Relaxed point defects in ZnIn2SnO6 (R3)

Each is one defect in a periodic cell, named by the atoms that it adds and removes. Nearby atoms may have rearranged, and its site needn't be the most stable one. Unless it was free, the lattice is the bulk crystal's, which may come from another functional.

O in place of one In atom (In11O37Sn6Zn6, charge +2, atomic moments summing to 0.9 μB), loosely relaxed in r2SCAN:
60
Lattice="-2.694 7.7768 -4.7818 -5.3879 6.2214 4.7818 5.3879 6.2214 4.7818" pbc="T T T"
In -2.705 10.782 -2.236
O -1.864 6.056 -1.377
O -4.626 10.692 -1.377
O 0.768 10.837 -1.254
O -1.713 9.303 -1.187
Zn -0.072 3.115 -0.752
Zn -5.385 12.373 -0.745
Zn -2.72 7.741 -0.549
Zn -0.057 12.458 -0.543
Sn 0.001 9.306 -0.063
Sn -2.655 4.65 0.024
Sn -2.713 13.935 0.004
Sn -5.393 9.368 0.063
O -0.825 4.403 0.947
O -0.877 13.77 0.925
O -0.814 1.677 0.958
O 1.959 6.205 1.018
O -3.398 6.319 0.961
O -1.044 7.851 1.004
O 1.798 9.156 0.97
O -0.693 10.998 0.969
O -6.104 11.104 0.977
O -3.778 12.522 1
O 1.701 12.595 1.036
O -6.21 14.38 0.982
O -3.626 9.156 1.058
O -5.734 15.586 1.437
In -0.018 6.176 1.747
In -2.654 10.878 1.74
In 2.708 10.892 1.751
In -0.067 15.54 1.794
In -2.675 7.787 2.549
In 2.654 7.766 2.464
In 0.04 12.444 2.537
In -5.3 12.473 2.586
In -2.776 17.13 2.562
O 0.78 4.793 3.387
O -1.622 6.167 3.43
O 3.738 6.172 3.384
O -4.666 7.619 3.358
O 0.76 7.565 3.411
O -1.82 9.529 3.423
O 3.474 9.514 3.371
O 1.122 10.857 3.429
O -1.896 12.284 3.388
O 0.79 14.201 3.447
O -1.599 15.588 3.426
O -4.239 10.814 3.506
O -4.491 14.141 3.497
Zn 0.079 9.314 4.174
Zn -2.646 14.023 4.163
Sn 5.269 6.293 4.751
Sn -2.588 10.912 4.769
O -0.552 7.952 5.662
O -3.67 8.936 5.691
O -1.087 14.09 5.729
O 1.614 9.437 5.771
O -0.855 10.71 5.775
In 0.023 12.473 6.511
O 0.815 11.133 8.269

O in place of one In atom (In11O37Sn6Zn6, charge -4, atomic moments summing to 0.9 μB), loosely relaxed in r2SCAN:
60
Lattice="-2.694 7.7768 -4.7818 -5.3879 6.2214 4.7818 5.3879 6.2214 4.7818" pbc="T T T"
Sn -2.73 7.826 -4.672
In -2.688 10.927 -2.273
O -4.672 10.865 -1.452
O -1.841 6.05 -1.358
O -1.577 9.348 -1.39
O 0.772 10.757 -1.344
Zn -2.669 7.858 -0.455
Zn -0.002 12.458 -0.538
Sn -2.711 4.708 0.011
Sn -5.39 9.436 -0.022
Sn 0.028 9.359 0.007
Sn -2.663 13.898 0.158
O -3.621 9.198 0.85
O -0.794 4.482 0.915
O -1.033 7.938 0.894
O 1.866 9.15 0.904
O -0.765 1.712 1.041
O 1.821 6.352 1.045
O -6.127 10.993 1.021
O -0.708 10.978 1.036
O -6.303 13.826 1.046
O 1.64 12.552 1.084
O -0.874 13.797 1.07
O -3.574 12.402 1.171
In -5.381 15.561 1.709
In -0.051 15.613 1.718
O -2.932 5.754 1.758
In 2.731 10.881 1.773
In -0.242 6.318 1.892
In -2.613 10.629 1.933
In 2.72 7.741 2.484
In -5.312 12.432 2.468
In 0.085 12.454 2.701
O 1.142 10.674 3.245
O 0.773 14.4 3.272
O 3.522 9.505 3.433
O -4.546 14.228 3.361
O -1.628 15.656 3.412
O 0.829 4.82 3.483
O 0.85 7.542 3.473
O -4.225 10.897 3.478
O -1.854 12.38 3.54
O 3.72 6.252 3.577
O -4.658 7.618 3.561
O -1.796 9.662 3.639
Zn -2.759 4.884 3.695
O -1.479 6.274 3.664
Zn 0.011 9.209 4.063
Zn -5.331 9.367 4.142
Zn -2.677 14.078 4.128
O 1.332 12.649 4.814
Sn -2.635 10.995 4.939
O 1.559 9.412 5.671
O -0.689 7.87 5.842
O -3.692 9.476 5.843
O -1.02 14.171 5.793
O -0.884 10.972 5.989
In 0.311 12.68 6.65
In -0.052 9.442 7.244
O 0.695 11.057 8.347

Zn in place of one O atom (In12O35Sn6Zn7, charge +2), loosely relaxed in r2SCAN:
60
Lattice="-2.694 7.7768 -4.7818 -5.3879 6.2214 4.7818 5.3879 6.2214 4.7818" pbc="T T T"
In -2.649 10.988 -1.891
O -1.896 5.961 -1.333
O -1.636 9.279 -1.304
O -4.643 10.736 -1.349
O 0.768 10.685 -1.324
Zn -2.657 7.672 -0.615
Zn 0.041 12.416 -0.574
Zn -5.376 12.502 -0.642
Sn -2.708 4.643 0.089
Sn 0.002 9.309 0.085
Sn -2.678 14.046 0.097
Sn 2.655 13.951 0.07
Zn -0.295 2.665 0.234
O -3.46 6.319 1.001
O 1.918 6.299 0.986
O -1.105 7.831 0.975
O 1.823 9.105 1.004
O -0.763 10.965 1.002
O -3.759 12.507 0.956
O 1.607 12.479 1.008
O -6.291 13.79 0.992
O -0.864 13.819 1.016
O 1.514 3.165 1.098
O -0.942 4.401 1.133
O -3.758 9.195 1.149
O -6.123 10.778 1.164
In 0.188 15.538 1.631
In -0.022 6.212 1.802
In -2.681 10.915 1.84
In 2.643 10.86 1.815
In -5.412 15.547 1.825
In 2.644 7.715 2.534
In -2.68 7.75 2.543
In -0.022 12.439 2.548
In -5.388 12.471 2.515
In -2.682 17.055 2.528
Zn -5.356 9.39 2.597
O -1.565 6.203 3.436
O 3.803 6.169 3.414
O 0.744 7.635 3.437
O 1.117 10.847 3.449
O -4.315 10.887 3.435
O -4.611 14.187 3.442
O 0.903 14.189 3.371
O -1.592 15.45 3.374
O 0.881 4.954 3.483
O -4.632 7.659 3.474
O -1.935 9.508 3.461
O -1.916 12.259 3.485
O 3.583 9.386 3.558
Zn -0.039 9.343 4.183
Zn -2.741 13.971 4.155
Sn -0.026 15.502 4.664
Sn -2.76 10.838 4.861
O -0.79 7.883 5.787
O 1.647 9.377 5.793
O -0.933 10.655 5.784
O -0.969 14.135 5.895
In -0.023 12.367 6.577
O 0.806 11.05 8.25

Zn in place of one O atom (In12O35Sn6Zn7, charge +4), loosely relaxed in r2SCAN:
60
Lattice="-2.694 7.7768 -4.7818 -5.3879 6.2214 4.7818 5.3879 6.2214 4.7818" pbc="T T T"
In -2.711 10.841 -2.265
O -1.905 6.044 -1.362
O 0.79 10.619 -1.398
O -1.576 9.269 -1.339
O -4.626 10.682 -1.343
Zn 0.076 12.347 -0.778
Zn -5.477 12.39 -0.694
Zn 0.001 3.071 -0.619
Zn -2.704 7.738 -0.613
Sn -8.038 13.974 0.034
Sn -2.682 4.668 0.061
Sn -0.035 9.353 0.08
O -0.843 4.434 0.948
O 1.691 12.436 0.872
O -6.213 13.714 0.95
O -0.733 1.593 0.993
O 2.048 6.242 0.979
O -3.429 6.309 0.98
O -1.056 7.857 0.999
O -3.588 9.042 0.956
O -6.052 10.962 0.973
O -0.778 11.045 0.986
O 1.7 9.16 1.163
O -1.064 13.851 1.196
O -3.511 12.623 1.259
In 0.022 6.199 1.647
In -2.724 10.73 1.696
In 2.78 10.862 1.789
In -5.441 15.458 1.803
In 0.039 15.584 1.773
In 0.2 12.432 2.349
Zn -2.721 14.123 2.412
In -2.668 7.716 2.53
In -5.393 12.382 2.539
In -2.707 17.148 2.453
In 2.72 7.771 2.739
O 0.893 4.815 3.345
O -1.597 6.078 3.364
O 3.806 6.162 3.449
O -4.589 7.597 3.427
O 0.74 7.591 3.376
O 3.539 9.542 3.441
O -1.838 9.579 3.401
O -4.139 10.901 3.422
O 1.123 10.9 3.411
O 0.759 14.15 3.403
O -4.478 14.105 3.511
O -1.703 15.485 3.483
Zn 0.063 9.369 4.069
Sn 0.003 6.148 4.611
Zn -2.788 14.117 4.765
Sn 0.007 15.505 4.823
Sn -2.739 10.702 4.929
O 1.61 9.371 5.719
O -0.877 10.721 5.683
O -0.745 7.702 5.839
O -3.804 9.277 5.767
O -1.086 14.09 5.823
In 0.019 12.449 6.56
O 0.788 11.067 8.151

Zn in place of one O atom (In12O35Sn6Zn7, charge -2), loosely relaxed in r2SCAN:
60
Lattice="-2.694 7.7768 -4.7818 -5.3879 6.2214 4.7818 5.3879 6.2214 4.7818" pbc="T T T"
In -2.797 10.848 -1.464
O -1.953 6.002 -1.429
O -1.507 9.124 -1.293
O 0.779 10.656 -1.343
O -4.938 10.855 -1.119
Zn -2.691 7.682 -0.609
Zn 0.065 12.397 -0.626
Zn -5.456 12.641 -0.613
Sn -0.078 0.102 0.077
Sn 0.042 9.249 0.078
Sn -2.648 14.062 0.112
Zn -0.274 2.645 0.848
O -0.914 4.563 0.807
O -3.445 6.324 0.935
O -3.565 9.208 0.9
O -0.746 10.951 0.941
O 1.592 12.452 0.93
O 1.905 6.28 0.953
O -1.018 7.767 0.999
O 1.84 9.096 0.998
O -3.702 12.516 0.971
O -6.204 13.708 0.973
O -0.844 13.895 1.042
O -6.096 10.623 1.391
In 0.16 15.672 1.74
In -0.004 6.102 1.826
In -2.654 10.908 1.821
In 2.625 10.871 1.773
In -5.422 15.523 1.801
In 2.622 7.681 2.506
In -2.637 7.777 2.454
In -5.383 12.461 2.525
In -0.002 12.484 2.477
In -2.685 17.088 2.551
Zn -5.459 9.419 2.989
O -4.599 7.682 3.175
O 3.762 6.137 3.32
O -1.561 6.228 3.429
O 0.735 7.639 3.435
O -1.874 9.513 3.386
O -4.244 10.898 3.381
O 1.07 10.872 3.397
O -1.874 12.238 3.45
O -4.52 14.148 3.426
O 0.847 14.189 3.427
O -1.631 15.467 3.421
O 0.881 4.938 3.511
O 3.416 9.382 3.494
Zn -2.684 13.928 4.145
Zn -0.02 9.349 4.194
Sn -2.719 10.827 4.834
Sn 2.655 10.872 4.788
Sn -0.066 15.481 4.784
O -3.741 9.343 5.727
O -0.776 7.899 5.787
O 1.572 9.471 5.79
O -0.901 10.659 5.754
O -1.076 14.012 5.757
In -0.002 12.374 6.552
O 0.746 11.114 8.25

Zn in place of one O atom (In12O35Sn6Zn7, charge +3, atomic moments summing to 0.6 μB), loosely relaxed in r2SCAN:
60
Lattice="-2.694 7.7768 -4.7818 -5.3879 6.2214 4.7818 5.3879 6.2214 4.7818" pbc="T T T"
Sn -2.677 7.742 -4.729
In -2.695 10.849 -2.273
O -1.9 6.044 -1.354
O -1.568 9.267 -1.367
O 0.796 10.63 -1.395
O -4.613 10.698 -1.342
Zn 0.061 12.348 -0.713
Zn -5.477 12.398 -0.69
Zn 0.016 3.073 -0.628
Zn -2.707 7.744 -0.625
Sn -5.374 9.299 0.049
Sn -2.682 4.665 0.056
Sn -0.016 9.329 0.052
O -0.849 4.438 0.949
O -0.761 11.018 0.946
O -0.724 1.616 0.985
O -3.442 6.303 0.981
O 2.044 6.25 1.01
O -1.061 7.85 0.977
O -3.575 9.08 0.965
O -6.094 10.971 0.966
O 1.628 12.483 0.955
O -6.228 13.73 0.952
O 1.728 9.147 1.126
O -1.045 13.87 1.113
O -3.542 12.611 1.198
In 0.021 6.202 1.637
In -2.686 10.763 1.735
In 2.73 10.885 1.796
In -5.425 15.478 1.785
In 0.051 15.568 1.78
Zn -2.663 14.032 2.416
In -2.684 7.722 2.514
In -5.396 12.386 2.524
In 0.056 12.417 2.466
In -2.698 17.118 2.467
In 2.719 7.773 2.73
O 0.886 4.825 3.335
O -1.606 6.09 3.352
O -4.592 7.576 3.436
O 0.731 7.602 3.357
O -1.839 9.535 3.407
O 3.541 9.541 3.439
O -4.173 10.884 3.416
O 1.134 10.881 3.417
O 0.777 14.177 3.412
O 3.796 6.158 3.458
O -4.478 14.102 3.489
O -1.674 15.475 3.466
Zn 0.061 9.364 4.086
Sn -0.003 6.162 4.598
Zn -2.745 14.07 4.74
Sn -2.707 10.758 4.881
O 1.625 9.368 5.73
O -0.864 10.693 5.704
O -3.769 9.321 5.755
O -1.062 14.102 5.849
O -0.727 7.68 5.858
In 0.006 12.435 6.574
O 0.771 11.051 8.179

Zn in place of one Sn atom (In12O36Sn5Zn7, charge -2), loosely relaxed in r2SCAN:
60
Lattice="-2.694 7.7768 -4.7818 -5.3879 6.2214 4.7818 5.3879 6.2214 4.7818" pbc="T T T"
Zn -2.699 7.78 -4.642
In -2.707 10.895 -2.273
O -1.925 6.066 -1.356
O -1.591 9.309 -1.362
O 0.766 10.695 -1.388
O -4.629 10.743 -1.343
Zn -0.01 3.014 -0.599
Zn -2.707 7.78 -0.643
Zn -5.483 12.494 -0.601
Zn 0.102 12.486 -0.626
Sn -2.704 4.673 0.032
Sn 0.003 9.336 0.02
Sn -2.691 13.987 0.03
O 1.933 6.337 0.945
O -3.567 9.153 0.941
O -0.715 1.73 0.99
O -0.9 4.523 0.979
O -3.467 6.312 0.977
O -1.055 7.863 0.979
O 1.809 9.163 0.975
O -6.129 10.944 1.005
O -0.77 10.957 0.977
O -3.719 12.511 0.986
O 1.561 12.505 0.974
O -6.229 13.756 0.986
O -0.914 13.835 0.995
In 2.678 10.944 1.746
In -5.432 15.511 1.739
In 0.06 15.547 1.744
In 0.008 6.228 1.784
In -2.702 10.87 1.791
In -2.702 7.768 2.505
In 2.704 7.797 2.508
In -5.391 12.439 2.499
In 0.007 12.442 2.484
In -2.69 17.094 2.498
O 0.838 4.853 3.418
O -1.575 6.197 3.413
O 3.751 6.256 3.406
O -4.557 7.629 3.409
O 0.766 7.615 3.406
O -1.878 9.519 3.42
O 3.502 9.557 3.401
O -4.289 10.86 3.426
O 1.095 10.864 3.42
O -1.907 12.265 3.407
O -4.566 14.177 3.433
O 0.811 14.193 3.408
O -1.583 15.509 3.4
Zn -0.004 9.337 4.164
Zn -2.682 13.987 4.157
Sn -2.685 10.894 4.823
Sn -0.005 15.543 4.809
O -0.759 7.869 5.75
O 1.641 9.383 5.721
O -1.044 14.056 5.746
O -3.727 9.443 5.787
O -0.878 10.726 5.752
In -0.004 12.439 6.746
O 0.789 11.009 8.188

Zn in place of one Sn atom (In12O36Sn5Zn7, charge -1, atomic moments summing to 0.9 μB), loosely relaxed in r2SCAN:
60
Lattice="-2.694 7.7768 -4.7818 -5.3879 6.2214 4.7818 5.3879 6.2214 4.7818" pbc="T T T"
Zn -2.694 7.781 -4.69
In -2.697 10.893 -2.264
O -1.928 6.065 -1.358
O -1.592 9.307 -1.362
O -4.629 10.747 -1.353
O 0.765 10.702 -1.381
Zn -0.008 3.045 -0.593
Zn -2.705 7.781 -0.633
Zn -5.456 12.48 -0.586
Zn 0.08 12.475 -0.618
Sn -2.703 4.673 0.031
Sn -5.394 9.325 0.03
Sn 0.004 9.333 0.023
Sn -2.691 13.99 0.032
O -0.711 1.696 0.967
O -0.896 4.498 0.982
O -3.461 6.311 0.984
O 1.942 6.334 0.955
O -1.052 7.856 0.978
O -3.573 9.149 0.957
O 1.813 9.164 0.972
O -6.13 10.956 0.996
O -0.752 10.97 0.98
O -3.734 12.513 0.983
O 1.587 12.533 0.955
O -6.254 13.766 0.967
O -0.908 13.831 0.994
In 2.68 10.94 1.747
In -5.428 15.513 1.744
In 0.046 15.55 1.748
In 0.01 6.221 1.787
In -2.698 10.874 1.787
In -2.693 7.765 2.508
In 2.702 7.799 2.509
In -5.395 12.436 2.504
In 0.005 12.451 2.495
In -2.702 17.09 2.5
O 0.84 4.853 3.423
O -1.579 6.191 3.416
O 3.77 6.236 3.406
O -4.581 7.62 3.418
O 0.772 7.613 3.412
O -1.883 9.518 3.419
O 3.505 9.549 3.409
O -4.293 10.853 3.43
O 1.097 10.868 3.415
O -1.914 12.264 3.411
O -4.571 14.177 3.424
O 0.814 14.201 3.407
O -1.588 15.517 3.407
Zn -0.003 9.337 4.159
Zn -2.688 13.987 4.158
Sn -2.687 10.889 4.827
O -0.762 7.869 5.748
O 1.635 9.397 5.739
O -3.737 9.433 5.782
O -0.879 10.718 5.757
O -1.046 14.064 5.752
In -0.008 12.44 6.689
O 0.801 11.035 8.196

Zn in place of one In atom (In11O36Sn6Zn7, charge -1), relaxed in r2SCAN:
60
Lattice="-2.694 7.7768 -4.7818 -5.3879 6.2214 4.7818 5.3879 6.2214 4.7818" pbc="T T T"
Sn -2.658 7.789 -4.731
In -2.624 10.857 -2.288
O -1.911 6.045 -1.368
O -1.599 9.275 -1.37
O -4.581 10.711 -1.371
O 0.75 10.757 -1.36
Zn 0.015 3.116 -0.627
Zn -2.694 7.776 -0.64
Zn -5.396 12.438 -0.642
Zn -0.007 12.46 -0.635
Sn -2.689 4.661 0.033
Sn -5.386 9.339 0.034
Sn 0.001 9.334 -0.044
Sn -2.727 14.02 0.051
O -0.757 1.662 0.961
O -0.88 4.476 0.973
O -3.439 6.313 0.976
O 1.956 6.299 1
O -1.047 7.859 0.971
O -3.589 9.15 0.985
O 1.8 9.157 0.974
O -6.131 10.997 0.972
O -0.746 10.977 0.973
O -3.751 12.508 0.961
O 1.647 12.545 0.995
O -0.904 13.829 0.983
O -6.245 13.868 0.97
Zn -5.391 15.547 1.699
In -0.002 6.219 1.783
In -2.692 10.888 1.781
In 2.695 10.889 1.774
In 0.003 15.564 1.785
In -2.687 7.777 2.507
In 2.69 7.78 2.505
In -0.005 12.435 2.498
In -5.385 12.519 2.487
In -2.764 17.07 2.491
O 0.798 4.866 3.423
O -1.595 6.194 3.398
O 3.806 6.22 3.43
O -4.61 7.608 3.397
O 0.774 7.614 3.425
O -1.885 9.527 3.402
O 3.508 9.519 3.414
O -4.293 10.894 3.416
O 1.108 10.869 3.418
O -1.91 12.259 3.428
O -4.534 14.195 3.419
O 0.8 14.18 3.421
O -1.587 15.543 3.418
Zn -0.014 9.332 4.163
Zn -2.69 13.983 4.151
Sn -2.707 10.854 4.833
O -0.879 10.715 5.741
O -0.814 7.873 5.758
O -3.72 9.359 5.756
O 1.626 9.413 5.757
O -1.055 14.081 5.757
In -0.001 12.436 6.573
O 0.794 11.055 8.197

Sn in place of one O atom (In12O35Sn7Zn6, charge +2), loosely relaxed in r2SCAN:
60
Lattice="-2.694 7.7768 -4.7818 -5.3879 6.2214 4.7818 5.3879 6.2214 4.7818" pbc="T T T"
In -2.665 10.923 -2.289
O -1.939 6.052 -1.402
O -1.645 9.325 -1.409
O -4.522 10.791 -1.309
Zn -2.714 7.772 -0.691
Zn -5.499 12.421 -0.734
Zn 0.044 12.34 -0.647
Sn -2.658 4.689 0.016
Sn -0.045 9.314 -0.024
Sn -5.344 9.356 0.026
Sn 2.683 13.97 0.047
O -0.721 11.01 0.836
O -0.713 1.667 0.93
O -0.84 4.475 0.925
O -3.47 6.319 0.924
O -1.094 7.857 0.942
O -6.135 10.994 0.925
O -6.243 13.728 0.881
O -3.565 9.133 0.967
O 1.577 12.534 0.985
O -1.084 13.982 1.049
O 2.052 6.134 1.121
O 1.697 9.129 1.08
O -3.542 12.632 1.166
O -3.409 15.373 1.186
In 0.014 6.238 1.616
In -2.589 10.783 1.737
In 2.679 10.892 1.717
In -5.481 15.471 1.756
In 0.099 15.64 1.776
In -2.719 7.725 2.46
In -5.446 12.341 2.465
In -0.027 12.332 2.631
Sn -2.528 13.941 2.626
In 2.725 7.823 2.868
O 0.893 4.885 3.328
O -1.62 6.113 3.31
O 0.7 7.645 3.322
O -1.475 15.763 3.328
O -4.587 16.868 3.329
O -4.608 7.579 3.41
O -1.843 9.43 3.43
O 3.612 9.584 3.399
O 1.217 10.807 3.355
O -4.145 10.913 3.38
O -4.782 14.107 3.389
O 0.779 14.223 3.397
O 3.777 6.156 3.453
Zn 0.055 9.409 4.033
Zn -5.329 9.304 4.153
Sn -0.035 6.197 4.557
Sn -2.678 10.749 4.831
Zn -2.752 13.917 4.955
O -0.831 10.723 5.646
O -3.767 9.335 5.704
O 1.649 9.396 5.659
O -1.024 14.183 5.891
In -0.01 12.475 6.555
In -0.017 9.414 7.188
O 0.751 11.102 8.147

Sn in place of one O atom (In12O35Sn7Zn6, charge +4), loosely relaxed in r2SCAN:
60
Lattice="-2.694 7.7768 -4.7818 -5.3879 6.2214 4.7818 5.3879 6.2214 4.7818" pbc="T T T"
In -2.611 10.974 -1.583
O -1.929 5.954 -1.357
O -4.638 10.722 -1.387
O -1.618 9.232 -1.305
O 0.757 10.678 -1.321
Zn -2.665 7.669 -0.625
Zn 0.061 12.431 -0.59
Zn -5.336 12.477 -0.643
Sn 0.016 9.292 0.103
Sn -2.689 14.051 0.104
Sn -0.271 2.717 0.266
O -3.754 12.469 0.941
O 1.94 6.31 0.989
O -3.489 6.377 0.993
O -1.099 7.822 0.982
O 1.847 9.094 0.998
O -0.786 10.967 0.961
O 1.603 12.484 0.976
O -6.289 13.773 0.998
O -0.859 13.814 0.998
O -0.98 4.459 1.105
O -3.745 9.209 1.121
O -6.134 10.803 1.115
O 1.518 3.203 1.166
In 0.05 15.55 1.687
In -0.003 6.221 1.811
In 2.636 10.863 1.792
In -5.411 15.52 1.849
In -2.673 10.899 1.867
In 2.639 7.713 2.533
In -2.654 7.752 2.538
Zn -5.355 9.373 2.46
In -5.398 12.436 2.536
In -0.036 12.436 2.524
In -2.718 17.05 2.511
O 0.89 14.196 3.332
O -1.559 6.196 3.438
O 3.864 6.199 3.43
O 0.756 7.64 3.448
O 1.104 10.848 3.416
O -4.621 14.16 3.44
O -1.605 15.451 3.36
O 0.905 4.991 3.472
O -1.947 9.516 3.466
O -4.405 10.791 3.538
O -1.942 12.255 3.473
O -4.601 7.711 3.593
O 3.629 9.388 3.579
Zn -2.766 13.967 4.126
Zn -0.04 9.336 4.159
Sn -0.029 15.5 4.636
Sn -2.648 20.028 4.782
Sn -2.738 10.856 4.873
Sn 2.614 10.925 4.864
O -0.807 7.883 5.786
O 1.627 9.4 5.761
O -0.932 10.648 5.778
O -0.927 14.173 5.943
In -0.044 12.36 6.514
O 0.867 11.032 8.162

Sn in place of one O atom (In12O35Sn7Zn6, charge +6), loosely relaxed in r2SCAN:
60
Lattice="-2.694 7.7768 -4.7818 -5.3879 6.2214 4.7818 5.3879 6.2214 4.7818" pbc="T T T"
In -2.604 10.969 -1.591
O -4.644 10.68 -1.462
O -1.902 5.882 -1.336
O -1.635 9.214 -1.324
O 0.737 10.679 -1.302
Zn -2.634 7.63 -0.656
Zn -5.307 12.438 -0.694
Zn 0.042 12.44 -0.586
Sn 0.037 3.239 0.017
Sn 0.012 9.278 0.11
Sn -2.724 14.031 0.111
O -3.785 12.426 0.928
O 1.944 6.304 1.002
O -3.475 6.394 0.987
O -1.11 7.822 0.991
O 1.849 9.074 1.021
O -0.77 10.958 0.968
O 1.62 12.508 0.97
O -6.303 13.783 1.004
O -0.872 13.779 0.98
O -6.15 10.778 1.101
O -1.008 4.415 1.219
O -3.776 9.197 1.159
O 1.584 3.27 1.252
In -0.168 15.539 1.729
In 0 6.256 1.846
In -2.653 10.887 1.842
In 2.61 10.863 1.773
In -5.411 15.511 1.858
Zn -5.457 9.29 2.315
In -2.659 7.761 2.544
In -5.416 12.444 2.486
In -0.021 12.419 2.512
In -2.766 17.055 2.545
In 2.64 7.695 2.56
O 0.906 14.205 3.259
O -1.586 6.207 3.443
O 3.895 6.203 3.444
O 1.11 10.83 3.416
O -4.642 14.14 3.445
O -1.637 15.452 3.382
O 0.881 4.995 3.482
O 0.758 7.628 3.471
O -1.978 9.532 3.481
O -1.947 12.272 3.452
O -4.427 10.795 3.577
O 3.674 9.304 3.719
O -4.648 7.795 3.807
Zn -0.046 9.309 4.143
Zn -2.799 13.976 4.134
Sn -0.004 15.477 4.59
Sn -2.602 19.976 4.734
Sn -2.621 10.925 4.891
Sn 2.59 10.904 4.886
O -0.805 7.869 5.805
O 1.584 9.406 5.763
O -0.868 10.628 5.778
O -0.934 14.13 5.906
In -0.024 12.345 6.487
O 0.911 11.038 8.105

Sn in place of one O atom (In12O35Sn7Zn6, charge -2), loosely relaxed in r2SCAN:
60
Lattice="-2.694 7.7768 -4.7818 -5.3879 6.2214 4.7818 5.3879 6.2214 4.7818" pbc="T T T"
O -1.978 6.013 -1.485
In -2.806 10.797 -1.384
O -1.506 9.104 -1.299
O 0.796 10.62 -1.346
O -4.906 10.852 -1.167
Zn -2.732 7.678 -0.678
Zn 0.034 12.352 -0.726
Zn -5.452 12.632 -0.667
Sn 0.03 9.246 0.054
Sn -2.7 14.031 0.107
Sn 2.59 13.98 0.153
Sn -0.225 2.766 0.716
O -3.495 6.386 0.831
O -3.538 9.252 0.802
O 1.901 6.305 0.938
O -0.816 10.928 0.872
O 1.509 12.318 0.869
O -3.69 12.465 0.934
O -6.12 13.66 0.947
O -1.149 4.743 1.002
O -1.003 7.799 1.016
O 1.797 9.058 0.963
O -0.94 13.831 1.048
O -6.076 10.61 1.376
In 0.084 15.616 1.627
In 2.624 10.823 1.727
In -2.666 10.89 1.833
In -5.426 15.49 1.787
In 0.018 6.16 1.854
In -2.629 7.781 2.388
In -0.022 12.479 2.432
In 2.631 7.684 2.499
In -5.385 12.423 2.505
In -2.701 17.093 2.52
Zn -5.495 9.365 3.043
O -4.546 7.617 3.068
O 3.74 6.117 3.302
O 3.225 9.501 3.34
O -1.878 9.515 3.378
O -4.208 10.916 3.38
O 0.985 10.888 3.354
O -1.882 12.278 3.43
O -4.542 14.121 3.409
O 0.803 14.195 3.386
O -1.658 15.499 3.425
O 0.83 4.909 3.504
O -1.577 6.269 3.455
O 0.748 7.61 3.453
Zn -2.707 13.966 4.145
Zn -0.027 9.331 4.176
Sn 2.557 10.917 4.737
Sn -2.64 10.901 4.812
Sn -0.07 15.489 4.754
O -0.842 10.701 5.714
O -0.781 7.886 5.78
O 1.513 9.493 5.755
O -1.091 14.035 5.752
O -3.498 9.529 5.933
In 0.002 12.397 6.557
O 0.735 11.078 8.253

Sn in place of one O atom (In12O35Sn7Zn6, charge +3, atomic moments summing to 0.8 μB), loosely relaxed in r2SCAN:
60
Lattice="-2.694 7.7768 -4.7818 -5.3879 6.2214 4.7818 5.3879 6.2214 4.7818" pbc="T T T"
Sn -2.67 7.762 -4.748
In -2.677 10.891 -2.289
O -1.923 6.07 -1.38
O -1.598 9.304 -1.384
O 0.792 10.654 -1.43
O -4.579 10.757 -1.353
Zn -2.714 7.777 -0.657
Zn -5.493 12.418 -0.719
Zn 0.048 12.367 -0.711
Zn 0.023 3.082 -0.644
Sn -2.679 4.7 0.036
Sn -5.377 9.333 0.01
Sn -0.042 9.358 0.029
O -0.711 1.649 0.946
O -0.848 4.458 0.921
O -3.466 6.332 0.941
O -3.595 9.086 0.938
O -6.09 10.994 0.942
O -0.751 11.048 0.922
O 1.642 12.49 0.923
O -6.221 13.738 0.92
O -1.091 7.878 0.964
O -1.022 13.968 0.992
O 2.018 6.163 1.092
O 1.697 9.157 1.123
O -3.528 12.607 1.131
O -3.375 15.312 1.231
In -0.015 6.228 1.607
In -2.668 10.742 1.691
In 0.082 15.663 1.749
In 2.741 10.878 1.751
In -5.444 15.475 1.794
In -2.715 7.734 2.483
In -5.435 12.378 2.497
In 0.117 12.42 2.464
Sn -2.474 13.832 2.596
In 2.707 7.802 2.849
O 0.877 4.857 3.325
O -1.636 6.123 3.326
O 0.69 7.666 3.332
O 3.797 6.168 3.442
O -4.61 7.597 3.404
O -1.85 9.537 3.389
O 3.567 9.576 3.42
O -4.152 10.913 3.38
O 1.184 10.883 3.375
O 0.782 14.235 3.362
O -1.576 15.658 3.372
O -4.597 14.104 3.484
Zn 0.054 9.443 4.012
Sn -0.028 6.203 4.538
Sn -2.726 10.734 4.87
Zn -2.824 13.974 4.942
O -0.864 10.715 5.643
O -3.776 9.296 5.724
O 1.611 9.405 5.669
O -1.076 14.154 5.845
In -0.016 12.472 6.541
In -0.017 9.403 7.204
O 0.769 11.1 8.138
